Relaxed surfaces of Mg2SeTe (P63/mmc)

Miller indices refer to the conventional cell with roughly a = 4.0 Å, c = 13.1 Å. A slab's termination, or an adsorbate's site, needn't be the most stable one. Unless it was free, the lattice is the bulk crystal's, which may come from another functional.

A (10-11) slab (32 Mg, 16 Se and 16 Te atoms), relaxed in r2SCAN+rVV10:
64
Lattice="8.0619 0 0 2.0155 13.5928 0 0 0 27.8153" pbc="T T F"
Te 3.607 9.684 7.072
Se 8.038 0.095 7.21
Te 7.505 10.266 7.197
Mg 5.777 8.115 8.228
Mg 1.384 8.441 8.203
Mg 9.754 11.478 8.472
Mg 1.658 0.941 8.849
Mg 6.369 0.953 8.863
Se 8.036 6.346 8.894
Mg 5.359 10.987 8.861
Se 4.099 6.21 8.973
Te 4.02 2.354 9.486
Mg 2.044 4.778 9.624
Mg 6.003 4.703 9.728
Te 8.08 2.804 10.196
Se 4.12 12.602 10.54
Se 8.183 12.657 10.638
Te 1.967 9.267 10.837
Te 5.992 9.177 10.939
Mg 3.974 7.229 11.448
Mg 8.084 7.238 11.459
Mg 4.095 0.3 11.777
Mg 8.065 0.178 12.078
Se 2.07 5.408 12.235
Se 6.015 5.419 12.301
Mg 8.086 10.633 12.429
Mg 3.978 10.603 12.464
Mg 4.044 3.698 13.029
Mg 8.072 3.658 12.969
Te 2.078 1.662 13.469
Te 6.035 1.716 13.557
Se 2.027 11.802 13.944
Se 6.035 11.797 13.871
Te 3.969 8.345 14.346
Te 8.073 8.291 14.258
Mg 2.003 6.309 14.787
Mg 6.036 6.349 14.846
Mg 4.084 12.997 15.352
Mg 8.037 12.967 15.386
Se 8.093 4.588 15.515
Se 3.976 4.599 15.58
Mg 6.044 9.829 15.738
Mg 1.951 9.706 16.038
Mg 2.072 2.777 16.367
Mg 6.024 2.769 16.356
Te 8.116 0.83 16.876
Te 4.079 0.74 16.978
Se 7.941 10.943 17.178
Se 3.942 10.997 17.275
Te 6.028 7.203 17.619
Mg 8.105 5.304 18.087
Mg 4.003 5.228 18.192
Te 2.027 7.653 18.329
Se 1.947 3.797 18.842
Se 6.072 3.661 18.922
Mg 4.389 9.065 18.966
Mg 7.739 9.053 18.952
Mg 2.703 12.612 18.954
Mg 6.37 12.122 19.344
Mg 4.663 1.565 19.612
Mg 8.331 1.892 19.588
Se 6.07 9.912 20.605
Te 8.619 13.334 20.619
Te 2.44 0.323 20.743

A (10-11) slab (16 Mg, 8 Se and 8 Te atoms), relaxed in r2SCAN+rVV10 with the first 15 atoms held:
32
Lattice="4.0309 0 0 2.0155 13.5928 0 0 0 29.0529" pbc="T T F"
Te 4.031 0.783 11.771
Se 4.031 10.903 12.053
Te 2.015 7.43 12.334
Mg 4.031 5.441 13.009
Mg 2.015 12.088 13.571
Se 2.015 3.659 13.739
Mg 4.031 8.822 13.908
Mg 4.031 1.876 14.47
Te 4.031 13.48 15.145
Se 2.015 10.007 15.426
Te 4.031 6.534 15.708
Mg 2.015 4.544 16.383
Mg 4.031 11.191 16.945
Se 4.031 2.762 17.113
Mg 2.015 7.926 17.281
Mg 4.031 10.606 7.666
Te 4.031 8.1 8.699
Se 2.015 11.839 8.761
Mg 2.015 6.301 9.816
Se 4.031 4.487 10.362
Mg 4.031 12.864 10.424
Mg 2.015 9.632 10.509
Mg 2.015 2.916 11.284
Mg 2.015 1.114 18.008
Te 2.015 12.696 18.368
Se 4.031 9.226 18.652
Te 2.015 5.643 19.142
Mg 4.031 3.682 19.661
Mg 2.015 10.482 20.136
Se 2.015 1.945 20.502
Mg 4.031 0.012 21.044
Te 4.031 11.65 21.988

A (10-10) slab (12 Mg, 6 Se and 6 Te atoms), relaxed in r2SCAN+rVV10 with the first 8 atoms held:
24
Lattice="4.0309 0 0 0 13.1369 0 0 0 25.9563" pbc="T T F"
Te 2.015 3.284 11.815
Mg 2.015 8.103 11.815
Mg 2.015 11.602 11.815
Se 0 0 12.978
Se 0 6.568 12.978
Mg 2.015 1.535 14.142
Mg 2.015 5.034 14.142
Te 2.015 9.853 14.142
Te 2.015 9.853 7.032
Mg 0 8.298 8.416
Mg 0 11.407 8.416
Se 2.015 0.008 9.555
Se 2.015 6.561 9.555
Mg 0 1.344 10.736
Mg 0 5.225 10.736
Te 0 9.853 10.778
Te 0 3.284 15.178
Mg 0 7.912 15.221
Mg 0 11.793 15.221
Se 2.015 6.576 16.402
Se 2.015 13.129 16.402
Mg 0 1.729 17.54
Mg 0 4.839 17.54
Te 2.015 3.284 18.924

A (11-28) slab (36 Mg, 18 Se and 18 Te atoms), relaxed in r2SCAN+rVV10:
72
Lattice="6.9818 0 0 0 20.7979 0 0 0 24.6709" pbc="T T F"
Te 2.089 6.349 7.019
Te 4.892 16.748 7.019
Se 6.93 0.979 7.285
Se 0.052 11.378 7.285
Mg 0.895 3.558 7.459
Mg 6.087 13.957 7.459
Mg 1.138 8.944 7.633
Mg 5.843 19.343 7.633
Te 5.614 4.72 8.372
Te 1.368 15.119 8.372
Mg 4.852 1.858 8.617
Se 3.408 9.787 8.578
Mg 2.13 12.257 8.617
Se 3.574 20.186 8.578
Mg 4.271 7.225 8.655
Mg 2.711 17.624 8.655
Mg 1.213 0.405 9.605
Mg 5.769 10.804 9.605
Te 2.395 3.068 9.71
Mg 1.054 5.828 9.737
Te 4.587 13.467 9.71
Mg 5.927 16.227 9.737
Se 6.773 8.25 9.773
Se 0.209 18.649 9.773
Mg 2.327 9.28 10.968
Mg 4.655 19.679 10.968
Mg 4.742 4.239 11.114
Se 3.413 6.682 11.119
Mg 2.24 14.638 11.114
Se 3.569 17.081 11.119
Te 5.902 1.559 11.177
Te 1.08 11.958 11.177
Mg 5.722 7.69 12.248
Mg 1.26 18.088 12.248
Se 0 5.173 12.335
Te 4.62 10.372 12.335
Se 0 15.572 12.335
Te 2.362 20.771 12.335
Mg 1.26 2.656 12.423
Mg 5.722 13.055 12.423
Te 1.08 8.787 13.494
Te 5.902 19.186 13.494
Se 3.569 3.663 13.551
Mg 2.24 6.107 13.556
Se 3.413 14.062 13.551
Mg 4.742 16.506 13.556
Mg 4.655 1.066 13.703
Mg 2.327 11.465 13.703
Se 0.209 2.096 14.897
Mg 5.927 4.517 14.933
Se 6.773 12.495 14.897
Mg 1.054 14.916 14.933
Te 4.587 7.277 14.961
Te 2.395 17.676 14.961
Mg 5.769 9.94 15.066
Mg 1.213 20.339 15.066
Mg 2.711 3.121 16.016
Mg 4.271 13.52 16.016
Se 3.574 0.558 16.093
Mg 2.13 8.488 16.054
Se 3.408 10.957 16.093
Mg 4.852 18.887 16.054
Te 1.368 5.626 16.299
Te 5.614 16.025 16.299
Mg 5.843 1.401 17.038
Mg 1.138 11.8 17.038
Mg 6.087 6.787 17.212
Mg 0.895 17.186 17.212
Se 0.052 9.367 17.386
Se 6.93 19.766 17.386
Te 4.892 3.996 17.652
Te 2.089 14.395 17.652

A (21-30) slab (32 Mg, 16 Se and 16 Te atoms), relaxed in r2SCAN+rVV10 with the first 26 atoms held:
64
Lattice="10.6649 0 0 0 13.1369 0 0 0 25.3153" pbc="T T F"
Se 9.903 0 10.679
Se 9.903 6.568 10.679
Mg 1.524 1.535 11.118
Mg 1.524 5.034 11.118
Te 1.524 9.853 11.118
Te 3.809 3.284 11.558
Mg 3.809 8.103 11.558
Mg 3.809 11.602 11.558
Se 6.094 0 11.998
Se 6.094 6.568 11.998
Mg 8.38 1.535 12.438
Mg 8.38 5.034 12.438
Te 8.38 9.853 12.438
Te 0 3.284 12.878
Mg 0 8.103 12.878
Mg 0 11.602 12.878
Se 2.285 0 13.317
Se 2.285 6.568 13.317
Mg 4.571 1.535 13.757
Mg 4.571 5.034 13.757
Te 4.571 9.853 13.757
Te 6.856 3.284 14.197
Mg 6.856 8.103 14.197
Mg 6.856 11.602 14.197
Se 9.141 0 14.637
Se 9.141 6.568 14.637
Te 2.794 9.853 6.802
Mg 4.626 8.046 7.991
Te 9.457 9.853 8.038
Mg 4.626 11.66 7.991
Se 6.805 0.052 8.121
Se 6.805 6.516 8.121
Te 0.46 3.284 8.382
Mg 8.99 1.547 8.783
Mg 8.99 5.021 8.783
Mg 1.079 8.316 8.813
Mg 1.079 11.389 8.813
Se 3 0.012 9.421
Se 3 6.557 9.421
Mg 5.334 1.299 9.911
Mg 5.334 5.27 9.911
Mg 7.9 8.173 9.917
Te 5.519 9.853 9.904
Mg 7.9 11.532 9.917
Te 7.389 3.284 10.244
Te 0.991 9.853 15.071
Mg 0.48 1.605 15.398
Te 2.86 3.284 15.411
Mg 0.48 4.963 15.398
Mg 3.046 7.867 15.405
Mg 3.046 11.838 15.405
Se 5.379 6.58 15.895
Se 5.379 13.125 15.895
Mg 7.3 1.748 16.502
Mg 7.3 4.821 16.502
Mg 10.054 8.116 16.532
Mg 10.054 11.59 16.532
Te 7.92 9.853 16.934
Se 1.575 6.621 17.194
Se 1.575 13.084 17.194
Mg 3.754 1.477 17.324
Te 9.587 3.284 17.278
Mg 3.754 5.091 17.324
Te 5.586 3.284 18.513

A (10-12) slab (16 Mg, 8 Se and 8 Te atoms), relaxed in r2SCAN+rVV10:
32
Lattice="4.0309 0 0 0 14.8769 0 0 0 27.0634" pbc="T T F"
Mg 0 8.76 7.897
Te 0 6.139 8.07
Mg 2.015 4.179 8.896
Se 2.015 9.792 8.925
Se 0 2.418 9.039
Te 0 13.452 9.222
Mg 2.015 0.465 9.493
Mg 2.015 7.345 10.233
Mg 0 10.982 10.617
Te 2.015 4.888 11.615
Mg 0 2.733 11.707
Se 0 8.28 11.91
Se 2.015 0.921 12.139
Mg 0 13.919 12.097
Te 2.015 11.772 12.446
Mg 0 5.921 13.453
Mg 2.015 9.089 13.611
Te 0 3.237 14.617
Se 0 14.088 14.924
Mg 2.015 1.091 14.966
Se 2.015 6.729 15.153
Te 0 10.121 15.449
Mg 2.015 12.276 15.357
Mg 2.015 4.027 16.446
Mg 0 7.664 16.831
Mg 0 14.544 17.57
Te 2.015 1.557 17.842
Se 2.015 12.591 18.024
Se 0 5.218 18.138
Mg 0 10.83 18.167
Te 2.015 8.87 18.994
Mg 2.015 6.25 19.167

A (10-13) slab (32 Mg, 16 Se and 16 Te atoms), relaxed in r2SCAN+rVV10 with the first 22 atoms held:
64
Lattice="8.0619 0 0 2.0155 16.8004 0 0 0 25.2387" pbc="T T F"
Te 2.015 2.627 10.619
Te 6.046 2.627 10.619
Mg 4.031 8.571 10.893
Mg 8.062 8.571 10.893
Se 4.031 5.92 11.756
Se 8.062 5.92 11.756
Mg 4.031 3.269 12.619
Mg 8.062 3.269 12.619
Te 2.015 9.213 12.894
Te 6.046 9.213 12.894
Mg 4.031 11.307 13.074
Mg 8.062 11.307 13.074
Se 2.015 13.232 13.121
Se 6.046 13.232 13.121
Mg 4.031 15.158 13.168
Mg 8.062 15.158 13.168
Te 4.031 0.451 13.349
Te 8.062 0.451 13.349
Mg 2.015 6.395 13.623
Mg 6.046 6.395 13.623
Se 2.015 3.744 14.486
Se 6.046 3.744 14.486
Te 2.015 13.476 7.243
Te 6.046 13.436 7.254
Te 4.027 4.592 7.487
Se 4.032 0.478 7.724
Se 8.066 0.653 7.687
Te 8.058 4.671 7.678
Mg 2.148 2.442 7.837
Mg 5.912 2.444 7.838
Mg 8.063 7.278 7.847
Mg 4.027 15.388 7.771
Mg 8.064 15.386 7.773
Mg 2.007 10.932 8.46
Mg 6.051 10.914 8.462
Se 2.004 8.282 8.956
Se 6.058 8.271 8.962
Mg 2.171 5.298 9.655
Mg 5.887 5.299 9.655
Te 4.028 11.438 10.23
Te 8.061 11.491 10.243
Mg 2.01 13.629 10.201
Mg 6.051 13.633 10.196
Mg 8.062 0.539 10.378
Mg 4.031 0.51 10.451
Se 4.017 15.382 10.457
Se 8.077 15.402 10.458
Mg 1.855 1.161 15.612
Mg 6.219 1.157 15.623
Mg 2.008 9.103 15.686
Mg 6.049 9.102 15.686
Mg 6.045 13 15.718
Te 4.028 6.943 15.846
Se 4.038 10.999 15.821
Se 8.056 11.017 15.809
Mg 2.016 12.811 15.755
Te 8.058 6.997 15.912
Mg 4.031 4.131 16.054
Mg 8.062 4.17 16.139
Te 3.931 14.893 16.285
Te 8.154 14.896 16.283
Se 4.039 1.798 17.138
Se 8.072 1.932 17.231
Mg 6.043 16.146 17.304

A (11-21) slab (48 Mg, 24 Se and 24 Te atoms), relaxed in r2SCAN+rVV10 with the first 34 atoms held:
96
Lattice="13.7414 0 0 -3.5474 13.5055 0 0 0 26.273" pbc="T T F"
Se 11.376 6.597 11.144
Se 9.603 13.35 11.144
Mg -0.306 4.732 11.377
Mg -2.08 11.485 11.377
Te 1.957 2.92 11.642
Te 0.184 9.673 11.642
Mg 3.039 5.611 11.908
Mg 1.265 12.363 11.908
Se 5.688 1.494 12.14
Se 3.915 8.247 12.14
Mg 6.564 4.13 12.373
Mg 4.791 10.883 12.373
Te 9.419 0.068 12.638
Te 7.646 6.821 12.638
Mg 9.909 5.009 12.904
Mg 8.136 11.762 12.904
Se 11.968 3.143 13.136
Se 10.194 9.896 13.136
Mg 0.285 1.278 13.369
Mg -1.489 8.031 13.369
Te 0.775 6.219 13.635
Te -0.999 12.972 13.635
Mg 3.63 2.157 13.9
Mg 1.856 8.909 13.9
Se 4.506 4.793 14.133
Se 2.732 11.546 14.133
Mg 7.155 0.676 14.365
Mg 5.382 7.429 14.365
Te 8.237 3.367 14.631
Te 6.463 10.119 14.631
Mg 10.5 1.555 14.896
Mg 8.727 8.308 14.896
Se 10.785 6.442 15.129
Se 9.012 13.195 15.129
Te 0.67 10.426 6.907
Te 2.959 3.456 7.118
Se -3.49 13.46 7.209
Mg -1.669 11.809 7.632
Mg 0.619 4.348 7.945
Te 8.302 6.457 7.968
Se 6.238 1.607 8.24
Mg 3.582 5.972 8.202
Se 4.544 8.42 8.223
Mg 1.742 12.651 8.192
Te 6.348 13.488 8.226
Mg 7.097 4.045 8.648
Mg 5.345 10.928 8.71
Mg 8.813 12.113 8.85
Mg -0.562 9.062 9.028
Se 12.436 3.356 9.217
Se 10.791 10.043 9.201
Mg 0.705 1.282 9.289
Mg 10.354 5.159 9.293
Te 1.057 6.637 9.38
Mg 4.17 2.444 9.656
Te -0.436 13.27 9.751
Mg 6.365 7.45 9.918
Mg 2.69 9.015 9.976
Mg 7.754 0.701 10.183
Se 5.078 5.009 10.201
Se 3.26 11.63 10.166
Mg 10.998 1.36 10.563
Te 7.231 10.184 10.555
Te 8.85 3.338 10.717
Mg 9.539 8.495 10.999
Mg -1.119 4.545 15.274
Te -0.43 9.701 15.556
Te 1.19 2.856 15.718
Mg -2.578 11.679 15.71
Se 5.16 1.409 16.107
Se 3.342 8.03 16.072
Mg 0.667 12.338 16.09
Mg 5.73 4.025 16.297
Mg 2.056 5.589 16.355
Te 5.309 13.275 16.522
Mg 4.251 10.595 16.617
Te 7.363 6.402 16.893
Mg -1.934 7.88 16.98
Mg 7.716 11.757 16.984
Se 11.37 2.997 17.072
Se 9.726 9.684 17.056
Mg 8.982 3.977 17.245
Mg 13.349 0.927 17.423
Mg 3.075 2.112 17.563
Mg 1.324 8.995 17.625
Se 2.182 11.432 18.033
Te -1.475 13.057 18.047
Mg 6.678 0.388 18.081
Se 3.876 4.619 18.05
Mg 4.839 7.067 18.071
Te 0.119 6.583 18.305
Mg 7.801 8.692 18.328
Mg 10.089 1.23 18.641
Se 8.363 13.085 19.064
Te 5.462 9.584 19.155
Te 7.751 2.614 19.366

A (11-20) slab (24 Mg, 12 Se and 12 Te atoms), relaxed in r2SCAN+rVV10 with the first 16 atoms held:
48
Lattice="6.9818 0 0 0 13.1369 0 0 0 24.3974" pbc="T T F"
Se 0 0 11.191
Mg 2.327 1.535 11.191
Te 4.655 3.284 11.191
Mg 2.327 5.034 11.191
Se 0 6.568 11.191
Mg 4.655 8.103 11.191
Te 2.327 9.853 11.191
Mg 4.655 11.602 11.191
Se 3.491 0 13.206
Mg 5.818 1.535 13.206
Te 1.164 3.284 13.206
Mg 5.818 5.034 13.206
Se 3.491 6.568 13.206
Mg 1.164 8.103 13.206
Te 5.818 9.853 13.206
Mg 1.164 11.602 13.206
Te 4.241 3.284 6.675
Te 2.741 9.853 6.675
Se 0 0 7.251
Se 0 6.568 7.251
Mg 2.186 1.53 7.443
Mg 2.186 5.039 7.443
Mg 4.796 8.098 7.443
Mg 4.796 11.607 7.443
Mg 5.699 1.555 8.986
Mg 5.699 5.014 8.986
Mg 1.283 8.123 8.986
Mg 1.283 11.582 8.986
Se 3.491 0 9.185
Te 1.005 3.284 9.23
Se 3.491 6.568 9.185
Te 5.977 9.853 9.23
Se 0 0 15.213
Te 4.496 3.284 15.168
Se 0 6.568 15.213
Te 2.486 9.853 15.168
Mg 2.208 1.555 15.412
Mg 2.208 5.014 15.412
Mg 4.774 8.123 15.412
Mg 4.774 11.582 15.412
Mg 5.677 1.53 16.954
Mg 5.677 5.039 16.954
Mg 1.305 8.098 16.954
Mg 1.305 11.607 16.954
Se 3.491 0 17.147
Se 3.491 6.568 17.147
Te 0.75 3.284 17.722
Te 6.232 9.853 17.722
